Relaxed surfaces of HfV2C2 (R-3m)

Miller indices refer to the conventional cell with roughly a = 3.0 Å, c = 21.1 Å. A slab's termination, or an adsorbate's site, needn't be the most stable one. Unless it was free, the lattice is the bulk crystal's, which may come from another functional.

A (01-15) slab (12 C, 6 Hf and 12 V atoms), relaxed in r2SCAN:
30
Lattice="3.0502 0 0 1.5251 8.4295 0 0 0 26.6814" pbc="T T F"
C 3.049 1.249 7.636
C 3.049 4.676 7.627
Hf 1.524 2.974 7.659
V 1.524 5.901 7.859
V 3.05 8.412 8.015
V 3.049 4.545 9.811
C 1.524 3.231 9.921
Hf 3.05 1.58 9.966
C 3.05 8.289 9.962
V 1.525 6.926 10.18
V 1.524 3.179 12.014
Hf 1.525 0.161 12.215
C 3.05 1.853 12.222
C 1.525 6.883 12.212
V 3.051 5.553 12.413
V 3.05 1.8 14.268
C 1.525 0.47 14.469
C 3.051 5.501 14.46
Hf 1.525 7.193 14.466
V 1.526 4.174 14.667
V 1.525 0.427 16.501
Hf 3.051 5.774 16.716
C 1.526 7.494 16.72
C 1.526 4.122 16.76
V 3.051 2.808 16.87
V 1.526 7.371 18.667
V 1.526 1.452 18.822
Hf 1.526 4.38 19.022
C 3.051 6.105 19.045
C 3.051 2.677 19.055

A (0001) slab (4 C, 2 Hf and 4 V atoms), relaxed in r2SCAN:
10
Lattice="3.0502 0 0 -1.5251 2.6415 0 0 0 27.1385" pbc="T T F"
V 0 0 7.561
C 1.525 0.881 8.468
Hf 0 1.761 9.987
C 0 0 11.435
V 1.525 0.881 12.435
V 0 1.761 14.704
C 0 0 15.703
Hf 1.525 0.881 17.152
C 0 1.761 18.67
V 0 0 19.578

A (01-18) slab (12 C, 6 Hf and 12 V atoms), relaxed in r2SCAN:
30
Lattice="3.0502 0 0 0 10.0645 0 0 0 25.3824" pbc="T T F"
C 1.525 4.773 7.526
V 0 3.508 7.624
Hf 0 6.471 7.949
C 1.525 8.129 8.281
V 0 9.294 8.745
C 0 2.859 9.442
V 1.525 1.47 9.456
Hf 1.525 4.563 9.869
C 0 6.192 10.195
V 1.525 7.492 10.39
V 0 9.705 11.293
C 1.525 1.014 11.368
Hf 0 2.678 11.744
C 1.525 4.328 12.12
V 0 5.67 12.216
V 1.525 7.884 13.166
C 0 9.226 13.262
Hf 1.525 0.811 13.638
C 0 2.476 14.015
V 1.525 3.849 14.09
V 0 6.063 14.992
C 1.525 7.362 15.188
Hf 0 8.991 15.514
C 1.525 0.631 15.941
V 0 2.02 15.926
V 1.525 4.26 16.637
C 0 5.425 17.101
Hf 1.525 7.083 17.433
V 1.525 10.046 17.758
C 0 8.781 17.856

A (0 1 -1 11) slab (14 C, 7 Hf and 14 V atoms), relaxed in r2SCAN:
35
Lattice="3.0502 0 0 1.5251 12.0618 0 0 0 26.3215" pbc="T T F"
V 3.051 2.987 7.627
C 1.526 4.236 7.739
Hf 3.051 5.829 8.435
C 1.526 7.399 9.034
V 1.526 0.685 9.154
C 3.051 1.969 9.32
V 3.051 8.486 9.654
Hf 1.526 3.619 10.011
C 3.051 5.183 10.603
V 1.525 10.575 10.706
C 3.051 11.922 10.921
V 1.526 6.429 11.003
Hf 3.051 1.466 11.587
C 1.526 3.035 12.207
V 3.05 8.479 12.241
V 3.051 4.339 12.51
C 1.525 9.821 12.534
Hf 3.05 11.396 13.161
C 3.05 0.911 13.788
V 1.524 6.392 13.812
V 1.526 2.252 14.081
C 3.05 7.696 14.115
Hf 1.525 9.265 14.734
V 3.049 4.302 15.318
C 3.05 10.871 15.401
V 3.05 0.156 15.616
C 1.524 5.548 15.719
Hf 3.05 7.112 16.31
V 1.524 2.245 16.667
C 1.524 8.762 17.001
V 3.05 10.046 17.168
C 3.049 3.332 17.288
Hf 1.524 4.902 17.887
C 3.049 6.495 18.583
V 1.524 7.745 18.695
